Relaxed surfaces of K3Bi2As3O12 (C2/c)

Miller indices refer to the conventional cell with roughly a = 13.8 Å, b = 13.8 Å, c = 7.0 Å, beta = 113.3°. A slab's termination, or an adsorbate's site, needn't be the most stable one. Unless it was free, the lattice is the bulk crystal's, which may come from another functional.

A (110) slab (12 As, 8 Bi, 12 K and 48 O atoms), relaxed in r2SCAN with the first 44 atoms held:
80
Lattice="7.0264 0 0 2.9076 9.3862 0 0 0 34.2753" pbc="T T F"
K 1.757 0.179 12.293
O 8.29 6.221 12.399
O 1.644 3.165 12.518
K 8.177 9.207 12.624
O 6.182 4.234 13.229
Bi 3.724 3.507 13.314
O 5.687 7.119 13.378
As 7.457 3.194 13.722
O 6.814 1.641 13.857
O 3.3 1.266 14.204
O 3.642 8.293 14.648
O 3.676 5.562 14.713
As 4.664 6.92 14.74
K 8.177 6.583 15.052
O 8.134 3.722 15.155
O 8.065 9.199 15.619
As 3.944 1.01 15.742
Bi 0.211 0.58 16.022
O 5.653 6.841 16.096
O 4.621 2.398 16.38
O 2.669 0.438 16.74
K 2.908 4.327 17.138
K 6.421 4.327 17.138
O 3.146 8.217 17.535
O 8.221 6.257 17.895
O 7.189 1.814 18.179
Bi 5.604 8.075 18.253
As 8.898 7.645 18.534
O 7.685 8.842 18.656
O 4.708 4.933 19.12
K 4.664 2.072 19.224
As 1.151 1.735 19.535
O 2.173 0.362 19.628
O 2.14 3.093 19.562
O 2.515 7.389 20.071
O 6.028 7.013 20.418
As 5.385 5.461 20.554
O 7.155 1.536 20.897
O 6.659 4.421 21.046
Bi 2.091 5.148 20.961
K 7.572 8.834 21.651
O 4.171 5.49 21.757
O 4.552 2.434 21.876
K 4.059 8.476 21.982
K 4.256 4.876 8.099
O 7.348 8.681 8.387
O 4.958 7.145 8.715
O 4.147 2.422 8.844
Bi 9.724 8.734 9.041
As 5.941 8.408 9.248
O 1.842 0.284 9.337
O 1.921 5.64 9.703
K 1.637 2.874 9.82
As 5.172 2.422 10.137
O 6.121 3.812 10.142
O 6.314 1.099 10.194
O 6.419 8.11 10.863
O 2.926 7.84 10.999
As 2.445 6.184 11.176
O 4.27 2.217 11.589
Bi 6.177 5.898 11.584
O 3.781 5.28 11.732
O 2.034 3.375 22.543
Bi 6.664 2.757 22.691
O 8.571 6.438 22.686
As 3.37 2.47 23.099
O 2.89 0.815 23.277
O 6.421 0.544 23.411
O 6.72 4.843 24.133
As 7.669 6.232 24.138
O 6.527 7.556 24.081
K 4.177 5.781 24.456
O 3.894 3.014 24.573
O 3.972 8.371 24.938
As 6.9 0.246 25.026
Bi 6.026 9.307 25.234
O 8.694 6.233 25.431
O 0.854 1.511 25.559
O 8.399 9.359 25.887
K 1.557 3.779 26.177

A (31-2) slab (24 As, 16 Bi, 24 K and 96 O atoms), relaxed in r2SCAN with the first 78 atoms held:
160
Lattice="10.2501 0 0 0.8528 18.7921 0 0 0 29.6289" pbc="T T F"
O 3.777 0.68 12.043
O 6.557 7.818 12.04
O 3.052 3.33 12.071
O 9.524 17.663 12.081
O 9.442 8.627 12.2
O 1.414 12.297 12.237
K 5.007 16.834 12.325
Bi 8.299 6.467 12.356
As 4.889 7.761 12.431
O 4.69 13.994 12.49
O 1.819 9.294 12.605
As 9.031 16.176 12.704
As 3.263 1.978 13.03
O 9.449 4.359 13.001
O 9.208 1.64 13.104
Bi 3.314 10.975 13.141
O 7.273 13.286 13.105
K 6.557 0.555 13.156
K 1.809 5.424 13.212
K 2.235 14.82 13.212
O 4.66 9.209 13.321
K 7.311 10.294 13.269
O 7.448 16.355 13.32
Bi 1.156 18.666 13.284
O 4.419 6.489 13.424
As 10.605 8.871 13.395
As 5.689 13.465 13.721
O 1.799 1.555 13.82
O 10.031 15.647 13.934
As 8.98 3.088 13.994
Bi 5.569 4.382 14.068
K 9.714 12.806 14.1
O 4.426 2.222 14.225
O 3.057 17.343 14.188
O 5.197 11.977 14.344
O 7.311 3.03 14.385
O 0.567 7.518 14.354
O 10.091 10.168 14.382
O 7.182 5.95 14.606
O 5.701 14.585 15.022
O 2.792 10.367 15.247
O 5.572 17.505 15.244
O 7.686 8.558 15.285
O 2.066 13.017 15.275
O 9.826 3.192 15.441
O 8.456 18.313 15.404
K 3.168 7.729 15.529
Bi 7.314 16.153 15.56
As 3.903 17.447 15.635
O 2.852 4.888 15.694
O 10.231 0.188 15.808
As 7.193 7.07 15.907
As 2.278 11.664 16.234
O 8.464 14.046 16.205
Bi 1.476 1.869 16.345
O 5.435 4.18 16.309
O 8.223 11.326 16.308
K 0.397 5.715 16.416
K 5.572 10.241 16.36
K 0.824 15.111 16.416
O 2.822 0.103 16.525
K 5.473 1.188 16.473
O 5.609 7.249 16.524
Bi 9.568 9.56 16.488
O 3.434 16.176 16.628
As 9.62 18.557 16.599
As 3.851 4.359 16.925
O 0.814 11.241 17.024
O 8.193 6.541 17.138
As 7.994 12.774 17.198
K 7.876 3.701 17.304
Bi 4.584 14.068 17.272
O 1.219 8.238 17.392
O 3.441 11.908 17.429
O 3.359 2.872 17.548
O 8.253 1.063 17.586
O 6.326 12.717 17.589
O 9.831 17.205 17.558
O 6.122 18.144 8.271
O 0.433 7.986 8.833
O 1.023 17.734 8.909
O 5.78 9.692 9.009
O 0.72 5.113 9.093
O 8.477 16.942 9.073
K 6.209 7.087 9.169
O 5.381 12.522 9.247
O 5.685 4.491 9.372
As 6.815 17.103 9.393
K 3.732 14.436 9.634
Bi 10.255 15.697 9.559
As 10.43 6.546 9.699
K 8.574 9.627 9.8
O 0.957 13.511 9.794
O 6.126 15.654 9.83
O 3.751 17.847 9.85
K 8.343 0.647 9.915
As 5.287 10.975 9.923
Bi 4.468 0.902 9.967
O 8.202 3.299 9.978
O 0.807 10.716 9.998
K 3.296 5.084 10.097
O 8.766 6.56 10.178
As 2.123 17.827 10.184
Bi 2.094 8.887 10.297
As 6.685 3.733 10.467
O 3.791 10.725 10.726
K 0.311 3.114 10.827
As 0.565 12.199 10.784
O 6.676 18.223 10.754
Bi 7.206 13.277 10.867
O 5.945 2.265 11.023
O 4.055 7.648 10.972
O 1.739 16.323 10.965
O 1.186 6.891 11.076
O 9.119 12.151 11.09
O 0.834 0.371 11.157
O 6.479 11.245 11.171
O 9.098 15.095 11.364
O 6.738 4.804 11.872
O 6.145 15.731 17.757
O 3.784 5.44 18.265
O 0.946 1.372 18.472
O 3.764 8.384 18.539
O 6.404 9.29 18.458
O 1.446 13.644 18.552
O 6.938 18.27 18.605
O 0.894 4.212 18.663
O 8.828 12.887 18.657
Bi 5.677 7.258 18.762
As 2.067 8.336 18.845
K 2.321 17.421 18.802
O 6.207 2.312 18.875
O 9.091 9.81 18.903
As 6.198 16.802 19.162
Bi 0.539 11.648 19.332
As 0.51 2.707 19.445
O 4.116 13.975 19.451
K 9.587 15.451 19.532
O 1.825 9.819 19.631
Bi 7.562 0.841 19.661
K 3.687 1.096 19.714
As 7.596 9.56 19.706
O 4.681 17.236 19.651
O 9.132 2.688 19.779
O 6.757 4.881 19.798
O 1.676 7.024 19.835
K 4.309 10.908 19.829
As 2.453 13.989 19.929
K 9.151 6.099 19.995
Bi 2.628 4.838 20.07
As 6.068 3.432 20.236
O 7.198 16.044 20.257
O 7.502 8.013 20.382
K 6.674 13.448 20.46
O 1.913 15.422 20.536
O 4.406 3.593 20.556
O 7.103 10.843 20.62
O 1.61 2.801 20.72
O 2.199 12.549 20.796
O 6.761 2.391 21.358

A (110) slab (12 As, 8 Bi, 12 K and 48 O atoms), relaxed in r2SCAN:
80
Lattice="7.0264 0 0 2.9076 9.3862 0 0 0 34.1561" pbc="T T F"
K 2.635 1.255 7.858
O 5.834 4.48 7.964
O 3.141 3.929 8.219
Bi 8.059 4.756 8.453
O 2.332 7.029 8.601
As 4.67 3.76 8.962
O 4.815 2.051 9.063
O 7.706 2.792 9.416
O 7.523 8.686 9.986
As 8.618 7.381 10.058
O 7.63 5.935 10.242
K 5.067 7.239 10.2
O 2.206 0.763 10.418
O 4.754 4.39 10.503
As 1.098 1.977 10.866
Bi 4.444 1.228 11.143
O 2.653 7.453 11.346
O 6.763 1.185 11.56
O 1.738 3.063 11.936
K 6.715 4.777 12.473
K 3.361 5.058 12.499
O 7.373 8.904 12.902
O 5.304 7.006 13.101
O 4.51 2.642 13.378
Bi 2.756 8.824 13.473
O 1.947 0.21 13.832
As 6.029 8.349 13.788
O 8.631 5.694 14.383
K 1.898 2.787 14.536
As 5.366 2.473 14.802
O 6.401 1.098 14.852
O 6.376 3.8 15.005
O 6.533 8.074 15.382
O 3.059 7.759 15.542
As 2.412 6.2 15.751
O 4.29 2.227 16.115
O 3.689 5.139 16.159
Bi 6.22 5.879 16.26
K 1.749 0.165 16.916
O 8.293 6.28 17.017
O 1.641 3.106 17.139
K 8.185 9.222 17.24
Bi 3.714 3.507 17.897
O 6.245 4.247 17.997
O 5.644 7.16 18.041
As 7.522 3.187 18.405
O 6.875 1.627 18.614
O 3.401 1.312 18.774
O 3.558 5.586 19.151
O 3.533 8.288 19.304
As 4.568 6.913 19.354
K 8.036 6.599 19.62
O 1.303 3.692 19.773
O 7.987 9.176 20.324
As 3.905 1.037 20.368
Bi 7.178 0.562 20.683
O 5.424 6.744 20.778
O 4.63 2.38 21.055
O 2.561 0.482 21.254
K 6.573 4.328 21.657
K 3.219 4.609 21.683
O 8.196 6.323 22.22
O 3.171 8.202 22.596
O 7.281 1.933 22.81
Bi 5.49 8.159 23.013
As 8.836 7.41 23.29
O 5.18 4.996 23.653
O 7.728 8.623 23.738
O 2.304 3.451 23.914
K 4.867 2.147 23.956
As 1.316 2.005 24.098
O 2.411 0.701 24.171
O 2.228 6.594 24.74
O 5.119 7.335 25.093
As 5.264 5.626 25.194
O 7.602 2.357 25.555
Bi 1.875 4.63 25.703
O 6.793 5.457 25.937
O 4.101 4.907 26.192
K 7.299 8.131 26.298

A (010) slab (12 As, 8 Bi, 12 K and 48 O atoms), relaxed in r2SCAN:
80
Lattice="7.0264 0 0 -1.2111 12.7465 0 0 0 29.3415" pbc="T T F"
K 6.413 6.298 7.905
O 3.46 2.068 7.996
O -0.955 10.632 8.058
K 4.262 12.727 8.22
O 5 4.339 8.792
O 4.892 8.139 8.759
As 4.032 3.017 9.205
As 5.407 9.654 9.207
Bi 1.94 9.743 9.841
Bi 0.134 3.074 9.897
O 4.091 10.489 9.965
O 5.197 2.111 10.143
O 0.664 0.887 10.153
O 1.6 11.891 10.19
O 2.765 3.521 10.295
O 1.952 7.438 10.309
O 0.144 5.412 10.356
O -0.37 9.425 10.444
K 4.466 6.334 10.684
As 1.731 0.034 11.166
As 1.083 6.419 11.333
K 4.03 12.679 11.611
O 1.989 9.757 12.019
O 2.713 1.02 12.128
O 0.276 3.041 12.055
O -0.414 11.839 12.214
O 2.188 5.583 12.329
O 4.836 4.249 12.386
O 0.04 7.23 12.414
O 4.492 8.538 12.357
Bi 2.766 3.394 12.556
Bi -0.478 9.402 12.674
As 3.272 9.431 13.141
As 6.012 3.315 13.192
O 5.346 1.868 13.676
O 3.927 10.862 13.699
O -0.341 4.209 14.436
K 4.653 6.371 14.382
O 2.579 8.509 14.355
K 3.442 0.003 14.624
K 6.955 0.003 14.718
O 3.172 4.209 14.906
K 1.14 6.371 14.96
O 6.092 8.509 14.987
O 0.414 10.862 15.643
O 1.833 1.868 15.665
As 2.499 3.315 16.15
As -0.241 9.431 16.2
Bi 3.036 9.402 16.667
Bi 6.279 3.394 16.786
O 3.554 7.23 16.928
O 1.323 4.249 16.955
O 5.702 5.583 17.013
O 0.979 8.538 16.985
O 3.099 11.839 17.128
O 6.226 1.02 17.214
O 3.79 3.041 17.287
O 5.502 9.757 17.323
K 0.517 12.679 17.731
As 4.596 6.419 18.008
As 5.244 0.034 18.175
K 0.952 6.334 18.658
O 3.144 9.425 18.898
O 6.279 3.521 19.047
O 3.657 5.412 18.985
O 5.465 7.438 19.033
O 4.178 0.887 19.189
O 1.683 2.111 19.199
O 5.113 11.891 19.152
Bi 3.647 3.074 19.445
O 0.578 10.489 19.376
Bi 5.454 9.743 19.5
As 0.519 3.017 20.137
As 1.894 9.654 20.134
O 1.487 4.339 20.549
O 1.379 8.139 20.582
K 0.749 12.727 21.121
O -0.053 2.068 21.345
O 2.558 10.632 21.284
K 2.9 6.298 21.437

A (100) slab (12 As, 8 Bi, 12 K and 48 O atoms), relaxed in r2SCAN with the first 34 atoms held:
80
Lattice="7.0264 0 0 0 13.7815 0 0 0 27.3823" pbc="T T F"
Bi 3.724 1.994 11.732
O 3.752 4.305 11.655
O 0.239 9.476 11.655
Bi 0.211 11.788 11.732
As 0.43 1.488 11.818
As 3.944 12.294 11.818
As 2.477 5.403 11.999
As 5.991 8.378 11.999
Bi 6.21 4.897 12.086
Bi 2.697 8.885 12.086
O 6.182 2.585 12.162
O 2.669 11.196 12.162
O 1.264 4.608 12.902
O 4.777 9.174 12.902
O 3.12 6.635 12.954
O 6.634 7.147 12.954
O 1.108 0.902 13.229
O 4.621 12.88 13.229
O 3.676 2.552 14.153
O 5.687 4.602 14.231
O 2.173 9.18 14.231
O 0.163 11.229 14.153
K 2.908 0 15.095
K 6.421 0 15.095
K 1.151 3.072 15.095
As 4.664 3.531 15.095
K 1.151 6.647 15.095
K 4.664 7.135 15.095
As 1.151 10.251 15.095
K 4.664 10.709 15.095
O 5.653 2.552 16.037
O 3.642 4.602 15.96
O 0.129 9.18 15.96
O 2.14 11.229 16.037
O 4.226 4.038 7.688
O 0.712 9.744 7.688
O 6.447 2.19 8.048
O 2.934 11.591 8.048
As 5.297 3.231 8.685
K 1.647 3.684 8.696
K 5.16 10.098 8.696
As 1.784 10.551 8.685
K 1.652 0.198 8.812
K 5.165 13.583 8.812
K 4.095 6.264 9.017
K 0.582 7.517 9.017
O 4.238 2.196 9.631
O 6.097 4.423 9.638
O 2.584 9.359 9.638
O 0.725 11.585 9.631
O 1.867 5.958 10.544
O 5.38 7.824 10.544
O 6.801 0.25 10.88
O 1.635 2.278 10.905
O 5.148 11.504 10.905
O 3.288 13.531 10.88
O 0.835 1.227 17.072
O 1.076 4.64 17.097
O 4.589 9.142 17.097
O 4.348 12.555 17.072
O 6.393 6.761 17.198
O 2.879 7.021 17.198
O 3.181 2.531 17.936
O 6.694 11.25 17.936
Bi 3.017 4.941 18.096
As 6.995 5.469 18.146
As 3.482 8.312 18.146
Bi 6.53 8.84 18.096
Bi 5.949 2.077 18.294
Bi 2.436 11.704 18.294
As 1.898 1.531 18.406
As 5.411 12.251 18.406
O 5.702 4.427 18.469
O 2.189 9.355 18.469
O 2.514 0.116 19.03
O 6.028 13.666 19.03
O 0.822 2.404 19.395
O 0.989 5.971 19.354
O 4.502 7.81 19.354
O 4.335 11.378 19.395
